Relaxed crystal structures

Ac2PtSe (R-3m), relaxed in r2SCAN+rVV10:
{"group": "R-3m", "cell": {"a": 4.331, "c": 23.218}, "sites": [["Ac", "6c", 0, 0, 0.2576], ["Pt", "3a", 0, 0, 0], ["Se", "3b", 0, 0, 0.5]]}

LiPt (P-6m2), relaxed in r2SCAN+rVV10:
{"group": "P-6m2", "cell": {"a": 2.732, "c": 4.16}, "sites": [["Li", "1a", 0, 0, 0], ["Pt", "1d", "1/3", "2/3", 0.5]]}

PtCu (R-3m), relaxed in r2SCAN+rVV10:
{"group": "R-3m", "cell": {"a": 2.71, "c": 12.694}, "sites": [["Pt", "3a", 0, 0, 0], ["Cu", "3b", 0, 0, 0.5]]}

PtAu (R-3m), relaxed in r2SCAN+rVV10:
{"group": "R-3m", "cell": {"a": 2.811, "c": 14.091}, "sites": [["Pt", "3a", 0, 0, 0], ["Au", "3b", 0, 0, 0.5]]}

PtAg (P-6m2), relaxed in r2SCAN+rVV10:
{"group": "P-6m2", "cell": {"a": 2.771, "c": 4.759}, "sites": [["Pt", "1a", 0, 0, 0], ["Ag", "1d", "1/3", "2/3", 0.5]]}

RuPtBe2 (Fm-3m), relaxed in r2SCAN+rVV10:
{"group": "Fm-3m", "cell": {"a": 5.575}, "sites": [["Ru", "4a", 0, 0, 0], ["Pt", "4b", 0.5, 0.5, 0.5], ["Be", "8c", 0.25, 0.25, 0.25]]}

BaPtAs2 (Cmcm), relaxed in r2SCAN+rVV10:
{"group": "Cmcm", "cell": {"a": 4.681, "b": 17.108, "c": 4.626}, "sites": [["Ba", "4c", 0, 0.1048, 0.25], ["Pt", "4c", 0, 0.3118, 0.25], ["As", "4c", 0, 0.4615, 0.25], ["As", "4c", 0, 0.7496, 0.25]]}

LaPt2B2C (I4/mmm), relaxed in r2SCAN+rVV10:
{"group": "I4/mmm", "cell": {"a": 3.871, "c": 10.729}, "sites": [["La", "2a", 0, 0, 0], ["Pt", "4d", 0, 0.5, 0.25], ["B", "4e", 0, 0, 0.3618], ["C", "2b", 0, 0, 0.5]]}

Ti3Pt (Pm-3n), relaxed in r2SCAN+rVV10:
{"group": "Pm-3n", "cell": {"a": 5.018}, "sites": [["Ti", "6c", 0.25, 0, 0.5], ["Pt", "2a", 0, 0, 0]]}

Nb6PtGe (Pm-3), relaxed in r2SCAN+rVV10:
{"group": "Pm-3", "cell": {"a": 5.147}, "sites": [["Nb", "6f", 0.2485, 0, 0.5], ["Pt", "1a", 0, 0, 0], ["Ge", "1b", 0.5, 0.5, 0.5]]}

CePt2B2C (I4/mmm), relaxed in r2SCAN+rVV10:
{"group": "I4/mmm", "cell": {"a": 3.822, "c": 10.763}, "sites": [["Ce", "2a", 0, 0, 0], ["Pt", "4d", 0, 0.5, 0.25], ["B", "4e", 0, 0, 0.3624], ["C", "2b", 0, 0, 0.5]]}
